Relaxed surfaces of BeGa2Se4 (Pmn21)

Miller indices refer to the conventional cell with roughly a = 7.6 Å, b = 6.6 Å, c = 6.2 Å. A slab's termination, or an adsorbate's site, needn't be the most stable one. Unless it was free, the lattice is the bulk crystal's, which may come from another functional.

A (010) slab (4 Be, 8 Ga and 16 Se atoms), relaxed in r2SCAN+rVV10:
28
Lattice="6.2613 0 0 0 7.6139 0 0 0 25.12" pbc="T T F"
Se 3.841 3.807 6.831
Se 4.073 0 7.073
Be 6.137 0 7.735
Se 0.718 1.936 8.074
Se 0.718 5.678 8.074
Ga 3.184 2 8.178
Ga 3.184 5.614 8.178
Ga 6.248 1.92 10.388
Ga 6.248 5.694 10.388
Se 3.836 1.89 10.505
Se 3.836 5.724 10.505
Be 3.166 3.807 11.412
Se 0.863 0 11.587
Se 0.906 3.807 11.559
Se 3.994 3.807 13.533
Se 4.036 0 13.561
Be 0.035 0 13.708
Se 0.706 1.917 14.615
Se 0.706 5.697 14.615
Ga 3.117 1.887 14.732
Ga 3.117 5.727 14.732
Ga 0.053 1.807 16.942
Ga 0.053 5.807 16.942
Se 3.849 1.871 17.046
Se 3.849 5.743 17.046
Be 3.006 3.807 17.385
Se 0.942 3.807 18.047
Se 0.711 0 18.288

A (010) slab with CO added as an adsorbate (4 Be, 1 C, 8 Ga, 1 O and 16 Se atoms), relaxed in r2SCAN+rVV10 with the first 14 atoms held:
30
Lattice="6.2613 0 0 0 7.6139 0 0 0 25.12" pbc="T T F"
Se 3.841 3.807 5.581
Se 4.073 0 5.823
Be 6.137 0 6.485
Se 0.718 1.936 6.824
Se 0.718 5.678 6.824
Ga 3.184 2 6.928
Ga 3.184 5.614 6.928
Ga 6.248 1.92 9.138
Ga 6.248 5.694 9.138
Se 3.836 1.89 9.255
Se 3.836 5.724 9.255
Be 3.166 3.807 10.162
Se 0.863 0 10.337
Se 0.906 3.807 10.309
Se 4.035 0.003 12.32
Se 4 3.808 12.273
Be 0.031 0.001 12.46
Se 0.707 1.92 13.374
Se 0.706 5.697 13.373
Ga 3.119 1.904 13.481
Ga 3.119 5.714 13.478
Ga 0.052 1.801 15.696
Ga 0.052 5.816 15.694
Se 3.852 1.859 15.776
Se 3.851 5.759 15.773
Be 3.121 3.809 16.489
Se 0.881 3.809 16.838
Se 0.727 0.001 17.052
C 3.652 3.812 18.194
O 3.937 3.814 19.282

A (010) slab with CO added as an adsorbate (4 Be, 1 C, 8 Ga, 1 O and 16 Se atoms), relaxed in r2SCAN+rVV10 with the first 14 atoms held:
30
Lattice="6.2613 0 0 0 7.6139 0 0 0 25.12" pbc="T T F"
Se 3.841 3.807 5.581
Se 4.073 0 5.823
Be 6.137 0 6.485
Se 0.718 1.936 6.824
Se 0.718 5.678 6.824
Ga 3.184 2 6.928
Ga 3.184 5.614 6.928
Ga 6.248 1.92 9.138
Ga 6.248 5.694 9.138
Se 3.836 1.89 9.255
Se 3.836 5.724 9.255
Be 3.166 3.807 10.162
Se 0.863 0 10.337
Se 0.906 3.807 10.309
Se 3.994 3.807 12.282
Se 4.036 7.61 12.309
Be 0.035 7.613 12.459
Se 0.707 1.916 13.366
Se 0.707 5.698 13.372
Ga 3.119 1.886 13.478
Ga 3.119 5.725 13.486
Ga 0.055 1.808 15.692
Ga 0.054 5.809 15.698
Se 3.85 1.867 15.787
Se 3.851 5.743 15.797
Be 3.023 3.804 16.175
Se 0.944 3.807 16.801
Se 0.709 0.004 17.047
O 4.053 3.662 18.815
C 4.68 3.277 19.671

A (010) slab (4 Be, 8 Ga and 16 Se atoms), relaxed in r2SCAN+rVV10 with the first 14 atoms held:
28
Lattice="6.2613 0 0 0 7.6139 0 0 0 25.12" pbc="T T F"
Se 3.841 3.807 5.581
Se 4.073 0 5.823
Be 6.137 0 6.485
Se 0.718 1.936 6.824
Se 0.718 5.678 6.824
Ga 3.184 2 6.928
Ga 3.184 5.614 6.928
Ga 6.248 1.92 9.138
Ga 6.248 5.694 9.138
Se 3.836 1.89 9.255
Se 3.836 5.724 9.255
Be 3.166 3.807 10.162
Se 0.863 0 10.337
Se 0.906 3.807 10.309
Se 4.036 0 12.314
Se 3.993 3.807 12.285
Be 0.034 0 12.459
Se 0.706 1.917 13.369
Se 0.706 5.697 13.369
Ga 3.116 1.887 13.485
Ga 3.116 5.727 13.484
Ga 0.052 1.807 15.696
Ga 0.052 5.807 15.696
Se 3.848 1.871 15.798
Se 3.848 5.743 15.798
Be 3.006 3.807 16.139
Se 0.943 3.807 16.802
Se 0.708 0 17.043
